Relaxed structures from a DFT study of the Ga vacancy at the threading mixed (a+c) dislocation in GaN (P63mc)

They can include metastable forms and reference structures, such as a clean host or a free molecule. Learned potentials proposed many of the starting structures, and made any amorphous part.

The defect in the dipole's cell (Ga335N336, charge -3), relaxed in r2SCAN:
671
Lattice="19.2073 -19.3712 2.4399 18.9034 19.3712 -3.2153 0 0 10.3674" pbc="T T T"
N 21.722 9.214 -1.766
N 16.994 11.986 -1.842
N 23.354 11.994 -1.776
N 20.195 11.981 -1.734
N 15.601 14.833 -1.703
Ga 13.7 10.178 -1.569
N 18.787 14.767 -1.605
N 21.955 14.761 -1.607
Ga 28.047 7.447 -1.502
Ga 26.457 10.16 -1.362
N 20.652 17.538 -1.394
N 17.48 17.575 -1.383
Ga 16.904 10.121 -1.264
Ga 15.369 12.949 -1.281
Ga 24.917 7.423 -1.199
Ga 23.306 10.157 -1.168
Ga 24.948 12.914 -1.169
Ga 26.622 4.714 -1.133
Ga 18.551 7.353 -1.139
Ga 21.76 7.388 -1.083
Ga 20.122 10.133 -1.135
Ga 18.59 12.898 -1.096
Ga 21.787 12.906 -1.066
Ga 20.334 4.614 -0.92
Ga 23.509 4.648 -0.947
Ga 17.197 15.692 -0.924
Ga 20.388 15.671 -0.898
Ga 28.59 2.076 -0.814
Ga 22.297 1.864 -0.653
Ga 25.453 1.91 -0.72
Ga 19.091 18.449 -0.672
Ga 35.355 0.995 -0.591
Ga 32.202 1.269 -0.611
Ga 19.136 1.826 -0.637
Ga 30.337 -0.54 -0.535
Ga 27.373 -0.823 -0.404
N 32.571 4.789 -0.354
N 7.08 4.631 -0.278
Ga 12.85 0.541 -0.129
Ga 34.171 3.786 -0.098
N 10.358 4.569 -0.113
N 8.854 7.372 -0.074
Ga 9.886 0.842 0.036
Ga 3.575 0.919 0.072
Ga 6.739 0.912 0.051
N 10.51 10.151 0.063
Ga 29.612 -3.6 0.184
N 12.125 7.306 0.214
Ga 16.79 -3.796 0.313
Ga 5.447 3.694 0.271
Ga 8.659 3.667 0.334
N 29.564 4.793 0.274
N 13.736 4.397 0.416
Ga 7.209 6.465 0.45
N 27.987 7.469 0.438
N 13.745 10.144 0.406
Ga 11.931 3.582 0.56
Ga 10.431 6.418 0.635
N 15.339 7.273 0.591
N 26.414 10.183 0.583
Ga 31.374 -6.305 0.706
N 12.208 -4.771 0.734
Ga 31.195 4.045 0.73
N 24.895 7.42 0.747
N 16.93 10.122 0.702
N 15.394 12.969 0.686
Ga 15.401 -6.586 0.838
N 31.474 -4.35 0.786
N 26.595 4.693 0.809
N 18.57 7.331 0.825
N 20.126 10.135 0.823
N 23.287 10.167 0.782
N 24.907 12.945 0.78
N 10.65 -7.436 0.894
N 17.123 4.502 0.921
Ga 29.613 6.593 0.893
N 21.762 7.377 0.871
Ga 12.087 9.213 0.851
N 18.592 12.917 0.864
N 21.766 12.928 0.887
N 20.356 4.584 1.04
N 23.516 4.629 1.004
Ga 13.678 6.298 1.019
N 17.174 15.727 1.036
Ga 13.848 -9.27 1.082
N 33.525 -1.62 1.064
N 28.633 2.007 1.138
Ga 28.024 9.268 1.069
Ga 13.693 12.043 1.077
N 20.355 15.707 1.057
N 7.561 -7.388 1.248
Ga 13.85 -4.055 1.192
N 25.469 1.888 1.236
Ga 15.277 9.179 1.191
Ga 12.282 -6.584 1.344
N 9.235 -4.668 1.278
Ga 33.194 -3.542 1.303
N 32.219 1.361 1.328
N 15.999 1.643 1.343
N 19.155 1.784 1.322
N 22.315 1.839 1.304
Ga 26.506 6.53 1.315
Ga 24.884 9.248 1.349
N 19.057 18.496 1.283
N 30.3 -0.546 1.403
N 35.366 1.044 1.368
Ga 28.199 3.831 1.401
Ga 16.951 6.404 1.402
Ga 18.509 9.205 1.413
Ga 16.93 11.993 1.377
Ga 10.698 -9.242 1.509
N 6.178 -4.609 1.513
N 27.326 -0.826 1.542
Ga 20.188 6.454 1.547
Ga 23.371 6.481 1.518
Ga 21.719 9.227 1.464
Ga 20.163 11.978 1.492
Ga 23.348 11.991 1.457
Ga 15.433 14.82 1.473
N 11.203 -1.987 1.568
N 21.06 -0.961 1.637
N 24.213 -0.918 1.587
Ga 15.581 3.523 1.568
Ga 18.723 14.746 1.609
Ga 21.92 14.746 1.621
N 8.066 -1.852 1.695
N 14.755 -1.369 1.699
N 17.889 -1.053 1.711
Ga 18.801 3.657 1.733
Ga 25.132 3.737 1.667
Ga 9.171 -6.506 1.791
N 4.91 -1.833 1.781
Ga 35.152 -0.852 1.807
N 12.829 0.568 1.801
Ga 21.991 3.7 1.755
N 34.145 3.874 1.836
Ga 17.428 17.532 1.836
Ga 20.609 17.513 1.831
Ga 10.838 -3.824 1.858
N 22.989 -3.71 1.903
N 26.154 -3.676 1.888
Ga 32.117 -0.605 1.903
Ga 27.128 1.036 1.949
N 19.851 -3.747 2.002
N 3.601 0.941 2.027
N 6.762 0.937 2.005
N 9.898 0.879 1.987
Ga 23.956 0.949 2.014
Ga 30.327 1.398 2
N 23.072 -14.728 2.132
N 24.799 -6.471 2.129
Ga 7.777 -3.71 2.148
N 29.299 -3.523 2.078
Ga 17.659 0.837 2.092
Ga 20.795 0.913 2.057
Ga 33.837 2.013 2.145
N 19.908 -14.715 2.207
N 24.823 -11.978 2.246
N 23.261 -9.232 2.245
N 21.61 -6.49 2.169
N 28.044 -6.437 2.244
N 16.762 -3.88 2.25
Ga 14.651 0.582 2.243
N 5.468 3.713 2.229
N 21.629 -11.982 2.272
N 26.476 -9.218 2.291
Ga 4.648 -3.692 2.277
Ga 22.702 -1.841 2.347
Ga 25.86 -1.801 2.312
Ga 28.983 -1.661 2.274
N 8.686 3.694 2.297
N 16.789 -14.649 2.404
N 18.476 -11.966 2.442
N 20.089 -9.248 2.356
N 18.467 -6.537 2.367
Ga 19.544 -1.881 2.421
Ga 12.876 -1.392 2.405
Ga 9.708 -1.002 2.392
N 7.223 6.474 2.409
Ga 16.386 -2.033 2.526
Ga 3.355 -0.925 2.514
Ga 6.527 -0.931 2.466
N 11.957 3.593 2.514
N 31.076 3.798 2.55
Ga 19.616 -18.449 2.555
N 16.937 -9.254 2.626
Ga 24.629 -4.59 2.613
N 10.464 6.426 2.602
Ga 21.48 -15.685 2.74
N 31.354 -6.486 2.657
Ga 21.473 -4.623 2.664
Ga 27.818 -4.524 2.688
Ga 11.561 1.705 2.714
Ga 5.214 1.848 2.725
Ga 8.387 1.819 2.731
N 15.337 -11.932 2.768
Ga 23.236 -7.373 2.819
N 15.339 -6.559 2.777
Ga 18.381 -4.682 2.849
Ga 2.046 1.844 2.756
N 29.547 6.548 2.831
N 12.121 9.198 2.824
Ga 18.344 -15.67 2.859
Ga 23.224 -12.909 2.855
Ga 21.698 -10.153 2.933
Ga 24.874 -10.127 2.896
Ga 20.087 -7.41 2.942
Ga 26.445 -7.334 2.856
Ga 7.098 4.611 2.945
Ga 32.679 4.695 2.891
Ga 20.065 -12.918 2.951
Ga 28.082 -10.125 3.016
N 13.789 -9.238 3.022
Ga 31.233 -4.49 3.02
N 13.727 -3.78 3.01
N 13.741 6.297 2.997
N 27.975 9.246 3.01
N 13.753 12.078 3.024
Ga 18.554 -10.163 3.124
Ga 29.68 -7.315 3.11
Ga 10.362 4.539 3.1
Ga 8.846 7.378 3.146
Ga 16.941 -12.885 3.194
N 12.207 -11.892 3.213
Ga 16.97 -7.44 3.238
N 15.318 9.174 3.161
N 12.218 -6.527 3.283
Ga 15.318 -4.721 3.332
N 33.184 -3.512 3.27
N 28.099 3.753 3.337
N 26.45 6.494 3.258
N 24.858 9.234 3.296
Ga 10.476 10.201 3.297
N 16.975 12.005 3.344
N 16.984 6.381 3.367
Ga 12.084 7.32 3.425
N 18.534 9.198 3.374
N 21.719 9.217 3.417
N 20.188 11.985 3.45
N 23.351 11.995 3.407
Ga 15.416 -10.144 3.459
N 10.641 -9.206 3.451
N 15.54 3.521 3.514
Ga 29.704 4.744 3.52
N 20.182 6.429 3.504
N 23.339 6.453 3.468
N 15.52 14.874 3.469
Ga 13.832 -12.808 3.614
N 25.062 3.692 3.613
Ga 13.676 10.21 3.634
N 18.772 14.769 3.57
N 21.949 14.762 3.575
Ga 13.843 -7.446 3.68
N 9.112 -6.464 3.734
N 18.764 3.623 3.692
N 21.94 3.66 3.71
Ga 13.773 4.435 3.652
Ga 28.046 7.446 3.682
N 10.741 -3.741 3.793
N 35.11 -0.815 3.758
N 32.093 -0.581 3.84
Ga 15.3 7.31 3.802
Ga 26.456 10.16 3.822
N 20.647 17.539 3.788
N 17.471 17.584 3.798
Ga 12.269 -10.111 3.882
N 27.057 0.994 3.906
N 30.28 1.345 3.938
Ga 16.893 10.132 3.918
Ga 15.333 12.965 3.9
Ga 12.356 -4.728 3.981
N 17.609 0.793 4.042
N 20.735 0.865 4.011
N 23.884 0.903 3.969
Ga 26.62 4.713 4.049
Ga 18.547 7.358 4.045
Ga 24.916 7.423 3.985
Ga 20.118 10.136 4.049
Ga 23.305 10.158 4.016
Ga 24.947 12.914 4.014
Ga 10.714 -7.419 4.139
N 7.712 -3.661 4.094
N 33.839 2.091 4.093
Ga 17.083 4.563 4.133
Ga 21.758 7.39 4.1
Ga 18.582 12.9 4.091
Ga 21.784 12.907 4.118
N 4.599 -3.652 4.227
N 28.919 -1.71 4.213
N 14.613 0.551 4.176
Ga 23.507 4.65 4.236
N 22.632 -1.89 4.3
N 25.788 -1.847 4.266
Ga 33.437 -1.812 4.265
N 12.822 -1.325 4.34
Ga 20.332 4.617 4.263
Ga 17.205 15.701 4.259
Ga 20.384 15.672 4.284
N 19.483 -1.936 4.376
N 9.65 -0.953 4.351
N 6.473 -0.885 4.421
Ga 28.584 2.072 4.366
N 19.639 -18.418 4.512
Ga 7.584 -7.39 4.489
Ga 9.262 -4.693 4.522
N 16.379 -2.113 4.477
N 3.311 -0.882 4.469
Ga 19.132 1.828 4.546
Ga 22.291 1.867 4.531
Ga 25.443 1.915 4.462
Ga 19.092 18.453 4.514
N 21.401 -4.669 4.614
N 24.562 -4.632 4.567
N 27.739 -4.597 4.619
Ga 35.327 0.962 4.58
Ga 32.193 1.242 4.571
Ga 15.98 1.724 4.564
N 21.496 -15.663 4.693
Ga 6.165 -4.625 4.748
Ga 30.303 -0.549 4.662
N 11.499 1.781 4.671
N 2.002 1.887 4.71
N 5.172 1.887 4.68
N 8.348 1.862 4.688
N 18.348 -15.638 4.809
N 23.226 -12.899 4.809
N 23.19 -7.399 4.772
N 26.403 -7.37 4.816
N 18.292 -4.743 4.793
Ga 11.151 -2.072 4.801
Ga 24.199 -0.893 4.819
Ga 27.323 -0.807 4.791
N 32.572 4.786 4.829
N 20.054 -12.903 4.9
N 21.672 -10.157 4.884
N 24.863 -10.138 4.853
N 20.029 -7.434 4.889
N 30.977 -4.512 4.925
Ga 8.032 -1.884 4.922
Ga 14.73 -1.281 4.937
Ga 17.873 -0.99 4.933
Ga 21.043 -0.924 4.865
N 7.078 4.63 4.906
N 28.088 -10.142 4.98
Ga 4.875 -1.854 5.009
N 16.912 -12.86 5.135
N 18.513 -10.164 5.068
N 29.65 -7.346 5.06
Ga 22.974 -3.681 5.136
Ga 12.849 0.542 5.054
Ga 34.166 3.772 5.083
N 10.357 4.569 5.071
N 8.851 7.372 5.112
N 16.895 -7.471 5.18
Ga 19.842 -3.708 5.237
Ga 26.148 -3.65 5.15
Ga 29.341 -3.579 5.209
Ga 9.884 0.842 5.219
Ga 6.736 0.912 5.234
Ga 18.094 -17.504 5.273
N 15.194 -4.812 5.269
Ga 3.57 0.918 5.255
N 10.5 10.152 5.263
Ga 19.955 -14.757 5.442
Ga 23.105 -14.755 5.362
N 15.36 -10.155 5.4
Ga 21.614 -6.463 5.401
Ga 24.786 -6.436 5.354
N 12.125 7.308 5.398
Ga 21.66 -11.993 5.506
Ga 24.836 -11.981 5.473
Ga 23.272 -9.218 5.475
Ga 26.47 -9.197 5.515
Ga 28.002 -6.38 5.468
Ga 16.784 -3.796 5.498
Ga 5.445 3.693 5.455
Ga 8.658 3.667 5.518
N 29.566 4.796 5.457
Ga 16.859 -14.71 5.645
N 13.772 -12.828 5.552
Ga 20.118 -9.24 5.593
N 13.766 -7.479 5.62
Ga 18.491 -6.509 5.608
N 13.735 4.398 5.6
Ga 7.208 6.465 5.634
N 27.988 7.47 5.622
N 13.752 10.148 5.598
Ga 18.528 -11.989 5.682
Ga 11.931 3.583 5.744
N 12.207 -10.133 5.821
Ga 10.431 6.421 5.817
N 15.341 7.272 5.774
N 26.415 10.182 5.766
Ga 16.987 -9.266 5.868
Ga 31.226 -6.203 5.863
N 12.206 -4.771 5.918
Ga 31.196 4.042 5.911
N 24.895 7.421 5.93
N 16.934 10.122 5.883
N 15.413 12.987 5.866
Ga 15.407 -11.97 6.01
Ga 15.398 -6.586 6.022
N 26.591 4.698 5.991
N 18.57 7.331 6.008
Ga 12.089 9.225 6.026
N 20.128 10.133 6.006
N 23.288 10.166 5.966
N 18.602 12.916 6.05
N 24.909 12.945 5.963
N 10.649 -7.436 6.078
N 17.123 4.502 6.104
Ga 29.615 6.594 6.077
N 21.762 7.377 6.054
N 21.771 12.927 6.071
N 33.501 -1.625 6.239
N 20.355 4.584 6.223
N 23.513 4.632 6.187
Ga 13.678 6.3 6.201
Ga 13.657 12.11 6.195
N 17.253 15.738 6.211
N 20.383 15.709 6.238
Ga 13.847 -9.271 6.266
N 28.628 2.02 6.317
Ga 28.025 9.269 6.253
N 7.559 -7.388 6.432
Ga 13.847 -4.055 6.377
N 25.462 1.898 6.419
Ga 15.277 9.182 6.368
Ga 12.276 -11.935 6.456
Ga 12.281 -6.584 6.527
N 9.234 -4.668 6.462
N 35.361 1.056 6.539
N 32.221 1.375 6.507
N 15.999 1.642 6.527
N 19.154 1.783 6.505
N 22.312 1.841 6.488
Ga 26.506 6.533 6.498
Ga 24.884 9.248 6.533
N 19.08 18.503 6.467
N 30.287 -0.507 6.589
Ga 28.197 3.84 6.582
Ga 16.951 6.403 6.584
Ga 18.511 9.204 6.595
Ga 21.721 9.225 6.648
Ga 16.932 11.989 6.555
Ga 23.351 11.989 6.641
Ga 10.697 -9.242 6.693
N 6.175 -4.609 6.696
N 27.306 -0.792 6.73
Ga 20.188 6.453 6.73
Ga 23.371 6.482 6.701
Ga 20.168 11.975 6.676
Ga 15.553 14.805 6.713
Ga 33.374 -3.442 6.835
N 11.202 -1.987 6.751
N 21.056 -0.961 6.822
N 24.205 -0.915 6.772
Ga 15.581 3.523 6.752
Ga 18.766 14.744 6.801
Ga 21.936 14.744 6.806
N 8.064 -1.852 6.879
N 14.754 -1.369 6.883
N 17.886 -1.053 6.896
Ga 18.8 3.656 6.917
Ga 21.99 3.701 6.939
Ga 25.129 3.743 6.851
Ga 9.171 -6.506 6.975
Ga 10.836 -3.824 7.042
N 29.19 -3.433 7.049
N 4.908 -1.832 6.964
Ga 35.157 -0.826 6.986
N 12.828 0.569 6.985
N 34.146 3.878 7.019
Ga 17.456 17.539 7.02
Ga 20.623 17.514 7.016
N 22.977 -3.711 7.09
N 26.132 -3.669 7.098
Ga 32.099 -0.592 7.087
Ga 27.123 1.054 7.136
N 18.05 -17.454 7.226
N 19.846 -3.748 7.187
N 3.6 0.942 7.21
N 6.761 0.938 7.189
N 9.897 0.879 7.171
Ga 20.794 0.912 7.242
Ga 23.955 0.951 7.197
Ga 30.326 1.421 7.183
N 23.07 -14.729 7.316
N 24.793 -6.47 7.312
Ga 7.776 -3.709 7.331
Ga 17.659 0.837 7.276
Ga 33.837 2.019 7.332
N 19.902 -14.721 7.391
N 24.822 -11.977 7.431
N 23.258 -9.234 7.429
N 21.607 -6.492 7.353
N 28.04 -6.409 7.437
N 16.759 -3.881 7.434
Ga 28.991 -1.66 7.436
Ga 14.651 0.582 7.426
N 5.47 3.716 7.413
N 21.627 -11.984 7.456
N 20.087 -9.25 7.54
N 26.475 -9.211 7.477
Ga 4.645 -3.692 7.459
Ga 22.701 -1.841 7.532
Ga 25.865 -1.797 7.495
N 8.685 3.696 7.48
N 16.784 -14.656 7.587
N 18.474 -11.97 7.626
N 18.466 -6.539 7.552
Ga 19.543 -1.881 7.606
Ga 12.874 -1.392 7.589
Ga 9.707 -1.002 7.576
Ga 6.526 -0.93 7.649
N 7.229 6.482 7.594
Ga 19.606 -18.455 7.738
Ga 16.385 -2.033 7.711
Ga 3.354 -0.924 7.698
N 11.957 3.594 7.698
N 31.076 3.8 7.733
N 16.936 -9.256 7.81
N 31.356 -6.483 7.756
Ga 21.468 -4.625 7.849
Ga 24.628 -4.589 7.8
N 10.466 6.428 7.785
Ga 21.476 -15.687 7.923
Ga 27.93 -4.487 7.87
Ga 11.561 1.705 7.898
Ga 2.046 1.846 7.939
Ga 5.214 1.85 7.908
Ga 8.386 1.821 7.915
Ga 18.336 -15.681 8.041
Ga 23.223 -12.909 8.038
N 15.338 -11.934 7.952
Ga 23.235 -7.374 8.002
Ga 26.454 -7.32 8.034
N 15.339 -6.56 7.961
Ga 18.378 -4.684 8.034
N 29.548 6.549 8.015
N 12.133 9.193 8.005
Ga 20.063 -12.922 8.135
Ga 21.696 -10.155 8.117
Ga 24.876 -10.124 8.079
Ga 20.086 -7.412 8.126
Ga 7.1 4.616 8.128
Ga 32.68 4.696 8.074
Ga 28.082 -10.119 8.201
N 13.789 -9.239 8.206
N 13.727 -3.781 8.195
N 13.743 6.295 8.181
N 27.976 9.246 8.194
N 13.796 12.043 8.191
Ga 18.553 -10.166 8.307
Ga 29.733 -7.255 8.254
Ga 10.362 4.541 8.283
Ga 8.853 7.388 8.329
N 15.334 9.159 8.342
Ga 16.939 -12.891 8.377
N 12.209 -11.893 8.397
Ga 16.969 -7.441 8.421
N 26.45 6.494 8.442
N 12.218 -6.528 8.467
Ga 15.317 -4.722 8.516
N 28.099 3.755 8.52
N 24.859 9.234 8.479
Ga 10.505 10.215 8.463
Ga 15.416 -10.146 8.643
N 10.642 -9.206 8.634
N 16.988 6.375 8.551
Ga 12.085 7.316 8.607
N 18.542 9.19 8.558
N 33.402 -3.397 8.663
N 15.542 3.519 8.699
Ga 29.704 4.745 8.704
N 20.185 6.426 8.688
N 23.341 6.452 8.652
Ga 13.833 -12.811 8.797
N 25.066 3.69 8.798
Ga 13.773 4.433 8.835
Ga 13.843 -7.447 8.863
N 9.113 -6.464 8.918
N 35.178 -0.752 8.932
N 18.767 3.621 8.877
N 21.943 3.658 8.894
N 10.742 -3.741 8.977
N 32.128 -0.541 9.016
Ga 15.305 7.301 8.986
Ga 12.27 -10.112 9.065
N 27.073 0.991 9.097
N 30.289 1.361 9.126
Ga 12.356 -4.729 9.164
N 17.612 0.792 9.226
N 20.741 0.863 9.196
N 23.894 0.9 9.154
Ga 10.715 -7.42 9.323
N 7.716 -3.661 9.277
N 33.853 2.108 9.282
Ga 17.085 4.56 9.318
N 4.61 -3.652 9.41
N 28.988 -1.745 9.412
N 14.615 0.55 9.36
N 22.652 -1.891 9.487
N 25.826 -1.846 9.454
Ga 33.528 -1.691 9.484
N 12.824 -1.325 9.524
N 9.653 -0.953 9.535
N 19.492 -1.937 9.561
N 6.477 -0.885 9.605
N 19.637 -18.416 9.695
Ga 7.585 -7.39 9.672
Ga 9.265 -4.694 9.706
N 16.383 -2.113 9.661
N 3.321 -0.88 9.652
Ga 15.982 1.723 9.747
N 21.425 -4.665 9.8
N 24.626 -4.625 9.758
N 21.497 -15.661 9.877
Ga 6.171 -4.626 9.932
N 27.961 -4.552 9.855
N 11.501 1.781 9.855
N 2.01 1.891 9.893
N 5.176 1.888 9.863
N 8.35 1.863 9.871
N 18.349 -15.635 9.99
N 23.23 -12.895 9.993
N 24.874 -10.127 10.037
N 23.209 -7.391 9.957
N 26.445 -7.348 10
N 18.302 -4.741 9.978
Ga 11.153 -2.073 9.985
Ga 21.055 -0.927 10.048
Ga 24.223 -0.897 10.001
N 20.056 -12.901 10.084
N 21.677 -10.154 10.068
N 20.037 -7.431 10.073
Ga 8.035 -1.884 10.105
Ga 14.733 -1.281 10.12
Ga 17.879 -0.991 10.117
N 28.105 -10.12 10.168
N 29.755 -7.286 10.249
Ga 4.882 -1.854 10.192
N 16.913 -12.858 10.318
N 18.516 -10.162 10.252
Ga 23.009 -3.682 10.317
Ga 26.241 -3.646 10.304
N 16.898 -7.469 10.364
Ga 19.856 -3.709 10.42
Ga 18.093 -17.5 10.455
Ga 23.106 -14.752 10.545
Ga 24.81 -6.432 10.539
N 15.198 -4.812 10.453
Ga 19.955 -14.755 10.625
N 15.362 -10.154 10.584
Ga 21.624 -6.462 10.584
Ga 28.062 -6.38 10.65
N 13.772 -12.827 10.736
Ga 21.663 -11.99 10.689
Ga 24.84 -11.974 10.656
Ga 23.278 -9.214 10.659
Ga 26.481 -9.184 10.698
Ga 16.859 -14.708 10.828
Ga 20.122 -9.238 10.777
N 13.768 -7.478 10.803
Ga 18.496 -6.508 10.792
Ga 18.529 -11.987 10.865
N 12.208 -10.133 11.005
Ga 16.989 -9.265 11.051
Ga 15.408 -11.969 11.193
Ga 12.277 -11.934 11.64
N 18.069 -17.435 12.409
